Relaxed structures from a DFT study of Ce in place of Al at the 180° domain wall on (10-10) in wurtzite AlN

They can include metastable forms and reference structures, such as a clean host or a free molecule. Learned potentials proposed many of the starting structures, and made any amorphous part.

The defect with the wall at one place (Al107CeN108, charge +1), relaxed in r2SCAN+rVV10:
216
Lattice="9.9454 0 0 0 9.3111 0 -0.0006 1.5534 24.2525" pbc="T T T"
N 2.707 2.241 0.944
N 2.707 5.346 0.949
N 2.707 8.45 0.944
Al 4.627 2.242 0.958
N 7.679 2.242 0.95
Al 9.598 2.241 0.965
Al 4.627 5.346 0.963
N 7.676 5.346 0.961
Al 9.595 5.346 0.981
Al 4.627 8.45 0.958
N 7.679 8.449 0.951
Al 9.598 8.451 0.965
N 0.239 0.69 1.82
Al 2.125 0.69 1.81
N 5.21 0.69 1.817
Al 7.096 0.69 1.813
N 0.239 3.79 1.824
Al 2.125 3.793 1.811
N 5.209 3.792 1.819
Al 7.095 3.792 1.817
N 0.239 6.901 1.824
Al 2.125 6.898 1.812
N 5.209 6.899 1.819
Al 7.095 6.899 1.817
N 2.718 0.691 3.603
Al 4.613 0.691 3.613
N 7.69 0.691 3.606
Al 9.585 0.691 3.615
N 2.718 3.793 3.604
Al 4.612 3.793 3.614
N 7.69 3.792 3.608
Al 9.585 3.792 3.617
N 2.718 6.898 3.605
Al 4.612 6.898 3.615
N 7.69 6.899 3.608
Al 9.585 6.899 3.617
N 0.232 2.241 4.498
Al 2.127 2.242 4.49
N 5.204 2.242 4.498
Al 7.099 2.241 4.492
N 0.231 5.345 4.495
Al 2.126 5.345 4.489
N 5.204 5.346 4.496
Al 7.099 5.345 4.491
N 0.232 8.451 4.496
Al 2.127 8.451 4.489
N 5.204 8.45 4.496
Al 7.099 8.451 4.491
N 2.725 2.242 6.284
Al 4.611 2.242 6.293
N 7.697 2.242 6.286
Al 9.584 2.242 6.292
N 2.726 5.345 6.281
Al 4.611 5.345 6.291
N 7.697 5.345 6.284
Al 9.584 5.345 6.288
N 2.726 8.451 6.282
Al 4.611 8.451 6.291
N 7.697 8.451 6.284
Al 9.584 8.451 6.289
N 0.223 0.69 7.149
Al 2.141 0.69 7.144
Al 7.112 0.69 7.145
N 0.222 3.795 7.148
Al 2.141 3.794 7.143
Al 7.112 3.794 7.144
N 0.225 6.898 7.14
Al 2.144 6.898 7.139
Al 7.11 6.898 7.14
N 5.192 0.691 7.154
N 5.192 3.794 7.154
N 5.191 6.898 7.15
Al 0.317 0.688 9.017
N 2.236 0.69 9.026
Al 5.29 0.69 9.026
N 7.208 0.69 9.026
Al 0.317 3.796 9.017
N 2.236 3.795 9.026
Al 5.29 3.795 9.025
N 7.208 3.795 9.025
Al 0.319 6.898 9.005
N 2.238 6.898 9.021
Al 5.289 6.898 9.021
N 7.206 6.898 9.018
Al 2.821 2.243 9.876
N 4.707 2.243 9.898
Al 7.792 2.243 9.874
N 9.678 2.243 9.879
Al 2.822 5.348 9.875
N 4.707 5.348 9.895
Al 7.791 5.35 9.87
N 9.678 5.354 9.877
Al 2.822 8.448 9.876
N 4.707 8.448 9.895
Al 7.791 8.446 9.871
N 9.678 8.441 9.877
Al 0.334 2.243 11.655
N 2.229 2.243 11.684
Al 5.309 2.243 11.681
N 7.205 2.243 11.684
Al 0.341 5.365 11.65
N 2.233 5.351 11.685
Al 5.307 5.351 11.677
N 7.2 5.354 11.674
Al 0.341 8.431 11.65
N 2.233 8.445 11.685
Al 5.307 8.445 11.677
N 7.2 8.442 11.674
Al 7.793 3.805 12.547
N 9.691 3.818 12.516
Al 7.793 9.991 12.547
N 9.691 9.978 12.516
Al 2.821 3.796 12.559
N 4.714 3.797 12.575
Al 2.823 6.898 12.576
N 4.72 6.898 12.587
Al 7.79 6.898 12.566
N 9.693 6.898 12.583
Al 2.821 10 12.559
N 4.715 9.999 12.575
Al 0.34 3.83 14.27
Al 5.32 3.821 14.349
N 7.2 3.827 14.347
Al 0.34 9.966 14.27
Al 5.32 9.975 14.349
N 7.2 9.969 14.347
N 2.239 3.783 14.381
Al 0.339 6.898 14.367
N 2.231 6.898 14.382
Al 5.314 6.898 14.369
N 7.217 6.898 14.373
N 2.239 10.014 14.381
N 9.597 2.242 14.989
Al 2.933 2.243 15.226
Al 7.719 2.243 15.178
N 4.814 2.243 15.253
Al 2.824 5.346 15.271
N 4.717 5.349 15.276
N 9.709 5.327 15.286
Al 7.798 5.351 15.267
N 4.718 8.447 15.275
Al 7.798 8.446 15.267
Al 2.824 8.45 15.271
N 9.709 8.469 15.286
Ce 0.293 2.244 17.049
N 2.513 2.243 17.068
Al 5.343 2.243 17.069
N 7.326 2.243 17.064
N 2.244 5.332 17.078
Al 0.346 5.408 17.087
Al 5.321 5.37 17.059
N 7.201 5.372 17.055
Al 0.346 8.389 17.087
Al 5.321 8.427 17.059
N 7.201 8.425 17.055
N 2.245 8.465 17.077
Al 2.934 3.828 17.996
N 4.814 3.81 17.984
Al 7.723 3.861 18.017
Al 2.827 6.898 17.983
N 4.716 6.899 17.975
Al 7.802 6.899 17.979
N 9.698 6.899 17.995
Al 7.723 9.937 18.017
Al 2.933 9.969 17.996
N 4.814 9.987 17.983
N 9.603 4.005 18.111
N 9.604 9.793 18.11
N 2.241 3.797 19.752
Al 5.32 3.8 19.807
N 7.201 3.8 19.807
Al 0.334 6.899 19.801
N 2.232 6.899 19.767
Al 5.31 6.899 19.776
N 7.212 6.899 19.767
N 2.241 10 19.752
Al 5.32 9.998 19.807
N 7.201 9.998 19.806
Al 0.34 3.848 19.854
Al 0.339 9.949 19.854
Al 2.825 2.243 20.665
N 4.715 2.243 20.667
Al 7.802 2.243 20.679
N 9.706 2.243 20.655
Al 2.828 5.354 20.674
N 4.718 5.352 20.67
Al 7.8 5.358 20.691
N 9.693 5.374 20.724
Al 2.828 8.443 20.674
N 4.718 8.445 20.67
Al 7.8 8.44 20.691
N 9.693 8.423 20.724
N 2.223 2.243 22.448
Al 0.339 2.243 22.485
Al 5.311 2.243 22.477
N 7.2 2.243 22.459
N 2.227 5.347 22.457
Al 0.341 5.357 22.512
Al 5.308 5.35 22.48
N 7.194 5.352 22.468
Al 0.341 8.44 22.512
Al 5.308 8.448 22.48
N 7.194 8.446 22.468
N 2.227 8.451 22.457
Al 2.81 3.794 23.328
N 4.726 3.794 23.326
Al 7.778 3.796 23.335
N 9.699 3.793 23.334
Al 2.811 6.899 23.334
N 4.725 6.899 23.332
Al 7.779 6.899 23.347
Al 2.81 10.004 23.328
N 4.726 10.004 23.326
Al 7.778 10.001 23.335
N 9.699 10.005 23.334
N 9.7 6.899 23.363

The defect with the wall at one place (Al107CeN108, charge +1), relaxed in r2SCAN+rVV10:
216
Lattice="9.9454 0 0 0 9.3111 0 -0.0006 1.5534 24.2525" pbc="T T T"
N 2.734 2.241 0.926
Al 4.65 2.241 0.929
N 7.702 2.241 0.929
Al 9.621 2.241 0.913
N 2.732 5.344 0.934
Al 4.65 5.344 0.934
N 7.703 5.344 0.934
Al 9.623 5.342 0.925
N 2.731 8.449 0.933
Al 4.649 8.449 0.933
N 7.703 8.449 0.934
Al 9.623 8.45 0.925
N 0.262 0.697 1.785
Al 2.149 0.693 1.778
N 5.233 0.69 1.803
Al 7.118 0.691 1.783
N 0.262 3.784 1.785
Al 2.149 3.789 1.779
N 5.233 3.791 1.803
Al 7.118 3.791 1.784
N 0.262 6.896 1.787
Al 2.148 6.896 1.782
N 5.232 6.896 1.806
Al 7.119 6.896 1.784
N 2.74 0.697 3.582
Al 4.633 0.694 3.585
N 7.707 0.695 3.593
Al 9.599 0.708 3.558
N 2.74 3.786 3.582
Al 4.633 3.788 3.585
N 7.707 3.788 3.593
Al 9.599 3.774 3.558
N 2.735 6.897 3.592
Al 4.63 6.897 3.589
N 7.712 6.897 3.592
Al 9.606 6.897 3.563
N 0.249 5.321 4.424
N 0.249 8.472 4.424
N 0.248 2.241 4.491
Al 2.15 2.241 4.474
N 5.22 2.241 4.495
Al 7.117 2.241 4.484
Al 2.147 5.334 4.455
N 5.226 5.342 4.483
Al 7.119 5.343 4.467
Al 2.147 8.46 4.455
N 5.226 8.452 4.484
Al 7.119 8.45 4.467
Al 9.601 5.31 6.178
Al 9.601 8.484 6.178
N 2.723 2.242 6.281
Al 4.627 2.242 6.277
N 7.71 2.242 6.29
Al 9.601 2.242 6.275
N 2.74 5.313 6.255
Al 4.62 5.319 6.257
N 7.701 5.357 6.288
N 7.702 8.437 6.289
N 2.74 8.482 6.255
Al 4.62 8.476 6.257
N 0.343 6.897 6.896
Al 2.221 6.897 7.086
Al 7.008 6.897 7.134
N 0.232 0.671 7.194
Al 2.142 0.694 7.175
N 5.223 0.693 7.184
Al 7.117 0.69 7.179
N 0.232 3.812 7.194
Al 2.142 3.789 7.175
N 5.223 3.791 7.184
Al 7.117 3.794 7.179
N 5.127 6.897 7.161
N 2.739 0.716 8.963
Al 4.62 0.714 8.968
N 7.696 0.676 8.986
Al 9.594 0.752 8.996
Al 9.594 3.732 8.995
N 2.739 3.769 8.963
Al 4.62 3.77 8.968
N 7.696 3.808 8.986
N 2.614 6.898 8.973
Al 4.598 6.898 8.977
N 7.428 6.898 8.976
Ce 9.648 6.898 8.957
N 0.242 2.242 9.903
Al 2.138 2.242 9.887
N 5.224 2.242 9.883
Al 7.113 2.242 9.892
Al 2.217 5.28 9.926
N 5.127 5.33 9.892
Al 7.007 5.313 9.904
Al 2.218 8.516 9.926
N 5.127 8.465 9.892
Al 7.007 8.483 9.904
N 0.337 5.136 10.02
N 0.337 8.66 10.02
N 2.728 2.242 11.676
Al 4.63 2.242 11.684
N 7.708 2.242 11.676
Al 9.607 2.242 11.71
N 2.739 5.341 11.715
Al 4.62 5.341 11.715
N 7.699 5.344 11.66
N 2.739 8.454 11.715
Al 4.62 8.454 11.716
N 7.699 8.452 11.66
Al 9.601 5.293 11.763
Al 9.601 8.503 11.763
N 0.247 3.767 12.633
Al 2.14 3.783 12.599
N 5.222 3.789 12.579
Al 7.112 3.787 12.583
N 0.234 6.898 12.564
Al 2.138 6.898 12.588
N 5.225 6.898 12.575
Al 7.115 6.898 12.574
N 0.247 10.029 12.633
Al 2.14 10.012 12.599
N 5.222 10.007 12.579
Al 7.112 10.009 12.583
N 2.746 3.789 14.377
Al 4.631 3.791 14.389
N 7.712 3.794 14.366
Al 9.598 3.783 14.421
N 2.739 6.897 14.368
Al 4.628 6.897 14.385
N 7.716 6.897 14.356
Al 9.601 6.897 14.394
N 2.746 10.006 14.377
Al 4.631 10.004 14.389
N 7.712 10.001 14.366
Al 9.598 10.012 14.421
N 5.214 2.242 15.241
Al 7.128 2.242 15.242
N 0.24 5.348 15.243
Al 2.162 5.344 15.243
N 5.213 5.347 15.235
Al 7.13 5.347 15.236
N 0.24 8.447 15.242
N 5.213 8.448 15.235
Al 7.13 8.448 15.236
Al 2.162 8.451 15.243
N 0.24 2.242 15.271
Al 2.16 2.242 15.255
Al 0.345 2.242 17.142
N 2.263 2.242 17.122
Al 5.312 2.242 17.124
N 7.232 2.242 17.11
Al 0.342 5.347 17.126
N 2.26 5.346 17.112
Al 5.313 5.346 17.119
N 7.233 5.346 17.105
Al 0.342 8.448 17.126
N 2.26 8.45 17.111
Al 5.313 8.449 17.119
N 7.233 8.449 17.105
Al 2.845 3.796 17.978
N 4.73 3.795 17.979
Al 7.814 3.795 17.973
N 9.7 3.797 17.985
Al 2.843 6.898 17.974
N 4.729 6.898 17.977
Al 7.814 6.898 17.971
N 9.7 6.898 17.981
Al 2.845 9.999 17.978
N 4.73 9.999 17.979
Al 7.814 10 17.972
N 9.7 9.998 17.985
Al 0.354 3.796 19.778
N 2.249 3.795 19.769
Al 5.327 3.794 19.775
N 7.221 3.794 19.765
Al 0.354 6.898 19.776
N 2.249 6.898 19.766
Al 5.326 6.898 19.774
N 7.221 6.898 19.764
Al 0.354 9.999 19.778
N 2.249 10 19.769
Al 5.327 10 19.775
N 7.221 10 19.765
Al 7.813 2.241 20.649
Al 7.812 5.347 20.65
Al 2.84 2.242 20.651
N 4.735 2.242 20.656
N 9.708 2.241 20.655
Al 2.84 5.347 20.652
N 4.735 5.347 20.657
N 9.707 5.347 20.657
Al 2.84 8.449 20.653
N 4.735 8.449 20.658
Al 7.812 8.449 20.651
N 9.707 8.448 20.659
Al 0.355 2.241 22.449
N 2.242 2.242 22.444
N 7.213 2.241 22.442
Al 0.355 5.347 22.45
N 2.242 5.347 22.445
N 7.213 5.347 22.442
N 2.242 8.449 22.446
N 7.214 8.449 22.445
Al 5.328 2.241 22.451
Al 5.328 5.347 22.452
Al 0.355 8.449 22.453
Al 5.328 8.449 22.453
Al 2.829 3.794 23.301
N 4.748 3.794 23.311
Al 7.795 3.794 23.299
N 9.714 3.794 23.301
Al 2.828 6.898 23.306
N 4.747 6.898 23.315
Al 7.798 6.897 23.304
N 9.716 6.897 23.31
Al 2.827 10.001 23.305
N 4.746 10.001 23.314
Al 7.798 10.002 23.304
N 9.717 10.002 23.309

The defect with the wall at one place (Al107CeN108, charge +1), relaxed in r2SCAN+rVV10:
216
Lattice="9.9454 0 0 0 9.3111 0 -0.0006 1.5534 24.2525" pbc="T T T"
N 2.714 2.242 0.935
Al 4.632 2.242 0.938
N 7.686 2.241 0.936
Al 9.605 2.241 0.935
N 2.714 5.347 0.936
Al 4.632 5.347 0.938
N 7.686 5.347 0.936
Al 9.605 5.347 0.935
N 2.714 8.45 0.938
Al 4.633 8.45 0.94
N 7.686 8.45 0.938
Al 9.605 8.449 0.939
N 0.245 0.691 1.801
Al 2.131 0.691 1.791
N 5.217 0.691 1.805
Al 7.103 0.69 1.791
N 0.245 3.794 1.794
Al 2.131 3.794 1.788
N 5.217 3.794 1.802
Al 7.102 3.794 1.786
N 0.245 6.897 1.802
Al 2.131 6.897 1.792
N 5.217 6.897 1.806
Al 7.103 6.898 1.792
N 2.724 0.692 3.594
Al 4.619 0.691 3.593
N 7.697 0.691 3.593
Al 9.592 0.693 3.587
N 2.725 3.794 3.589
Al 4.619 3.794 3.589
N 7.695 3.794 3.586
Al 9.59 3.794 3.575
N 2.724 6.897 3.594
Al 4.619 6.897 3.593
N 7.697 6.897 3.593
Al 9.592 6.896 3.588
Al 2.133 2.246 4.468
N 5.209 2.245 4.483
Al 7.103 2.245 4.465
N 0.238 2.251 4.468
N 0.238 5.338 4.468
Al 2.133 5.342 4.469
N 5.209 5.344 4.483
Al 7.103 5.343 4.465
N 0.235 8.45 4.473
Al 2.13 8.45 4.466
N 5.213 8.45 4.483
Al 7.108 8.45 4.47
Al 9.586 2.257 6.248
Al 9.586 5.332 6.248
N 7.701 2.247 6.266
N 2.733 2.252 6.274
Al 4.617 2.251 6.271
N 2.733 5.337 6.274
Al 4.617 5.338 6.271
N 7.701 5.341 6.266
N 2.735 8.45 6.268
Al 4.619 8.45 6.267
N 7.702 8.45 6.28
Al 9.591 8.45 6.261
N 0.249 0.712 7.081
Al 2.162 0.693 7.115
N 5.186 0.694 7.137
Al 7.107 0.7 7.117
Al 2.141 3.794 7.139
Al 7.119 3.794 7.135
N 0.249 6.877 7.081
Al 2.162 6.896 7.115
N 5.186 6.895 7.137
Al 7.107 6.889 7.117
N 0.217 3.794 7.153
N 5.2 3.794 7.153
Al 0.302 0.729 8.92
Al 0.302 6.861 8.92
N 2.229 0.679 9.026
Al 5.296 0.718 9.003
N 7.193 0.727 9.003
Al 0.312 3.795 9.024
N 2.224 3.795 9.033
Al 5.293 3.795 9.021
N 7.221 3.795 9.023
N 2.229 6.911 9.026
Al 5.296 6.871 9.003
N 7.193 6.862 9.003
N 9.57 8.45 9.592
Al 2.917 8.45 9.836
Al 7.712 8.45 9.793
Al 2.813 2.241 9.887
N 4.698 2.247 9.902
Al 7.789 2.248 9.89
N 9.688 2.225 9.916
Al 2.813 5.348 9.887
N 4.698 5.343 9.902
Al 7.789 5.341 9.89
N 9.688 5.364 9.916
N 4.789 8.45 9.878
N 2.236 2.228 11.702
Al 0.341 2.303 11.717
Al 5.313 2.266 11.688
N 7.192 2.268 11.682
Al 0.341 5.286 11.717
Al 5.313 5.323 11.688
N 7.192 5.321 11.682
N 2.236 5.362 11.702
Ce 0.291 8.45 11.663
N 2.501 8.45 11.692
Al 5.336 8.45 11.695
N 7.316 8.45 11.686
Al 2.818 3.795 12.606
N 4.708 3.795 12.599
Al 7.792 3.795 12.604
N 9.69 3.795 12.62
Al 7.715 6.835 12.64
Al 2.923 6.866 12.62
N 4.804 6.884 12.606
Al 2.923 10.035 12.62
N 4.804 10.017 12.607
Al 7.715 10.066 12.64
N 9.599 0.895 12.733
N 9.599 6.695 12.733
Al 0.33 3.795 14.424
N 2.228 3.795 14.392
Al 5.306 3.795 14.399
N 7.207 3.795 14.393
N 2.237 6.897 14.377
Al 5.316 6.894 14.429
N 7.197 6.895 14.429
N 2.237 10.004 14.377
Al 5.316 10.007 14.429
N 7.197 10.006 14.429
Al 0.337 6.847 14.476
Al 0.337 10.054 14.476
N 4.714 2.248 15.294
Al 2.822 2.251 15.304
Al 7.793 2.253 15.319
N 9.689 2.269 15.346
Al 2.822 5.339 15.304
N 4.714 5.342 15.294
Al 7.793 5.337 15.319
N 9.689 5.321 15.346
Al 2.819 8.45 15.296
N 4.712 8.45 15.291
Al 7.796 8.45 15.308
N 9.702 8.45 15.281
N 2.232 2.244 17.086
Al 5.304 2.246 17.097
N 7.199 2.247 17.095
Al 0.336 2.254 17.127
Al 0.336 5.336 17.127
N 2.232 5.346 17.086
Al 5.304 5.344 17.097
N 7.199 5.343 17.095
Al 0.334 8.451 17.102
N 2.229 8.451 17.077
Al 5.307 8.451 17.093
N 7.207 8.451 17.087
Al 2.823 3.795 17.99
N 4.715 3.795 17.982
Al 7.79 3.795 17.999
N 9.687 3.795 18.009
Al 2.822 6.9 17.984
N 4.717 6.9 17.976
Al 7.791 6.898 17.989
N 9.689 6.901 17.983
Al 2.822 10.001 17.984
N 4.717 10.002 17.976
Al 7.791 10.004 17.989
N 9.689 10.001 17.982
Al 0.333 3.795 19.795
N 2.23 3.795 19.773
Al 5.303 3.795 19.78
N 7.2 3.795 19.778
Al 0.332 6.901 19.781
N 2.23 6.9 19.767
Al 5.304 6.899 19.775
N 7.202 6.899 19.771
Al 0.332 10.001 19.781
N 2.23 10.002 19.767
Al 5.304 10.003 19.775
N 7.202 10.003 19.771
Al 2.823 2.242 20.661
N 4.716 2.242 20.661
Al 7.794 2.242 20.664
N 9.689 2.24 20.667
Al 2.823 5.349 20.661
N 4.716 5.349 20.661
Al 7.794 5.348 20.664
N 9.689 5.351 20.667
Al 2.823 8.451 20.66
N 4.716 8.451 20.659
Al 7.795 8.451 20.662
N 9.688 8.451 20.663
N 2.224 2.243 22.449
N 2.224 5.348 22.449
N 2.224 8.451 22.448
N 7.195 8.452 22.449
Al 0.337 2.241 22.463
Al 5.309 2.243 22.46
N 7.195 2.242 22.451
Al 0.337 5.349 22.463
Al 5.309 5.348 22.46
N 7.195 5.348 22.451
Al 0.337 8.452 22.461
Al 5.309 8.451 22.459
Al 2.809 3.795 23.312
N 4.727 3.795 23.315
Al 7.78 3.795 23.312
N 9.699 3.795 23.314
Al 2.809 6.9 23.312
N 4.727 6.9 23.316
Al 7.78 6.9 23.313
N 9.699 6.901 23.316
Al 2.809 10.002 23.314
N 4.727 10.002 23.317
Al 7.781 10.002 23.314
N 9.699 10.002 23.318

The defect with the wall at one place (Al107CeN108, charge +1), relaxed in r2SCAN+rVV10:
216
Lattice="9.9454 0 0 0 9.3111 0 -0.0006 1.5534 24.2525" pbc="T T T"
N 2.721 2.241 0.935
Al 4.638 2.241 0.937
N 7.692 2.241 0.938
Al 9.611 2.241 0.932
N 2.721 5.347 0.935
Al 4.638 5.346 0.937
N 7.692 5.347 0.938
Al 9.611 5.347 0.933
N 2.72 8.449 0.938
Al 4.639 8.449 0.939
N 7.692 8.449 0.94
Al 9.611 8.449 0.937
N 0.253 0.691 1.798
Al 2.139 0.691 1.79
N 5.225 0.69 1.805
Al 7.111 0.69 1.793
N 0.254 3.794 1.789
Al 2.14 3.794 1.786
N 5.225 3.794 1.802
Al 7.11 3.794 1.789
N 0.254 6.896 1.798
Al 2.139 6.897 1.791
N 5.225 6.897 1.805
Al 7.111 6.897 1.794
N 2.737 0.692 3.591
Al 4.631 0.691 3.592
N 7.709 0.691 3.594
Al 9.604 0.693 3.582
N 2.739 3.794 3.583
Al 4.631 3.794 3.589
N 7.707 3.794 3.589
Al 9.6 3.794 3.568
N 2.737 6.896 3.591
Al 4.631 6.897 3.592
N 7.709 6.897 3.595
Al 9.604 6.895 3.582
Al 2.152 2.247 4.467
N 5.224 2.243 4.485
Al 7.119 2.244 4.473
N 0.253 2.252 4.461
N 0.253 5.335 4.462
Al 2.152 5.341 4.467
N 5.224 5.345 4.485
Al 7.119 5.344 4.473
N 0.255 8.45 4.463
Al 2.151 8.45 4.468
N 5.226 8.45 4.486
Al 7.123 8.45 4.475
Al 9.607 2.265 6.234
Al 9.607 5.324 6.234
Al 9.618 8.45 6.24
Al 4.641 2.246 6.269
N 7.711 2.248 6.276
N 2.745 2.252 6.266
N 2.745 5.337 6.266
Al 4.641 5.342 6.269
N 7.711 5.34 6.276
N 2.743 8.45 6.271
Al 4.641 8.45 6.268
N 7.72 8.45 6.278
N 0.262 0.719 7.094
Al 2.157 0.701 7.132
Al 7.123 0.693 7.147
N 0.262 6.869 7.094
Al 2.157 6.888 7.133
Al 7.123 6.896 7.147
N 5.235 0.69 7.169
N 0.25 3.794 7.178
Al 2.149 3.794 7.157
N 5.224 3.794 7.179
Al 7.118 3.794 7.165
N 5.235 6.898 7.169
Al 9.613 0.738 8.846
Al 9.613 6.851 8.846
N 2.773 0.716 8.932
N 2.773 6.873 8.932
Al 4.651 0.705 8.955
N 7.728 0.693 8.965
N 2.73 3.795 8.969
Al 4.621 3.795 8.963
N 7.72 3.795 8.972
Al 9.604 3.794 8.971
Al 4.651 6.884 8.955
N 7.728 6.896 8.965
N 0.349 8.45 9.519
Al 2.26 8.45 9.746
Al 2.168 2.236 9.831
N 5.205 2.247 9.839
Al 7.124 2.249 9.838
N 5.205 5.342 9.839
Al 7.124 5.34 9.838
Al 2.168 5.353 9.831
N 5.225 8.45 9.85
Al 7.118 8.45 9.805
N 0.236 2.219 9.853
N 0.236 5.37 9.853
Ce 0.043 8.451 11.637
N 2.359 8.45 11.641
N 2.246 2.239 11.719
Al 0.334 2.307 11.741
Al 5.277 2.261 11.716
N 7.181 2.269 11.718
Al 0.334 5.283 11.741
Al 5.277 5.328 11.716
N 7.181 5.32 11.718
N 2.246 5.35 11.719
Al 5.295 8.45 11.725
N 7.328 8.45 11.733
Al 2.817 3.795 12.605
N 4.693 3.795 12.605
Al 7.787 3.795 12.605
N 9.674 3.795 12.619
Al 2.854 6.894 12.585
N 4.746 6.895 12.605
Al 2.854 10.006 12.585
N 4.747 10.005 12.605
Al 7.689 6.808 12.673
Al 7.689 10.093 12.673
N 9.576 0.924 12.754
N 9.576 6.666 12.754
Al 0.314 3.795 14.43
N 2.209 3.795 14.39
Al 5.295 3.795 14.406
N 7.195 3.795 14.399
N 2.219 6.899 14.374
Al 5.276 6.895 14.432
N 7.16 6.892 14.446
N 2.219 10.002 14.373
Al 5.276 10.006 14.432
N 7.16 10.009 14.446
Al 0.326 6.848 14.483
Al 0.326 10.052 14.484
Al 2.802 2.25 15.298
N 4.695 2.251 15.296
Al 7.776 2.255 15.329
Al 2.802 5.34 15.299
N 4.695 5.339 15.296
Al 7.775 5.335 15.329
Al 2.796 8.45 15.294
N 4.687 8.45 15.297
Al 7.769 8.45 15.315
N 9.676 8.45 15.28
N 9.672 2.269 15.352
N 9.672 5.321 15.353
N 2.219 2.243 17.085
Al 5.288 2.246 17.099
N 7.184 2.248 17.103
Al 0.323 2.254 17.131
Al 0.323 5.336 17.131
N 2.219 5.347 17.085
Al 5.288 5.344 17.099
N 7.184 5.342 17.103
Al 0.317 8.45 17.103
N 2.211 8.45 17.077
Al 5.291 8.45 17.097
N 7.19 8.45 17.095
Al 2.811 3.795 17.989
N 4.703 3.795 17.984
Al 7.778 3.795 18.005
N 9.675 3.795 18.013
Al 2.808 6.9 17.983
N 4.703 6.899 17.978
Al 7.778 6.897 17.994
N 9.676 6.901 17.985
Al 2.808 10.001 17.983
N 4.703 10.001 17.978
Al 7.778 10.004 17.993
N 9.676 10 17.985
Al 0.326 3.795 19.797
N 2.223 3.795 19.773
Al 5.295 3.795 19.781
N 7.192 3.795 19.784
Al 0.324 6.901 19.782
N 2.221 6.9 19.768
Al 5.296 6.899 19.777
N 7.194 6.899 19.776
Al 0.324 10.001 19.782
N 2.221 10.002 19.767
Al 5.296 10.002 19.776
N 7.194 10.003 19.775
Al 2.817 2.242 20.661
N 4.71 2.242 20.662
Al 7.789 2.242 20.667
N 9.683 2.239 20.668
Al 2.817 5.348 20.661
N 4.71 5.348 20.662
Al 7.789 5.348 20.667
N 9.683 5.35 20.668
Al 2.817 8.451 20.66
N 4.71 8.451 20.661
Al 7.789 8.451 20.664
N 9.683 8.451 20.665
N 2.223 2.242 22.45
N 2.223 5.348 22.45
N 2.223 8.451 22.449
Al 0.337 2.241 22.463
Al 5.309 2.242 22.46
N 7.194 2.242 22.454
Al 0.337 5.349 22.463
Al 5.308 5.348 22.459
N 7.194 5.348 22.454
Al 0.336 8.451 22.46
Al 5.309 8.451 22.459
N 7.194 8.451 22.452
Al 2.811 3.795 23.312
N 4.729 3.795 23.315
Al 7.781 3.795 23.314
N 9.7 3.795 23.313
Al 2.811 6.9 23.312
N 4.729 6.9 23.316
Al 7.781 6.9 23.314
N 9.699 6.901 23.314
Al 2.811 10.002 23.314
N 4.729 10.002 23.317
Al 7.781 10.002 23.316
N 9.7 10.001 23.317
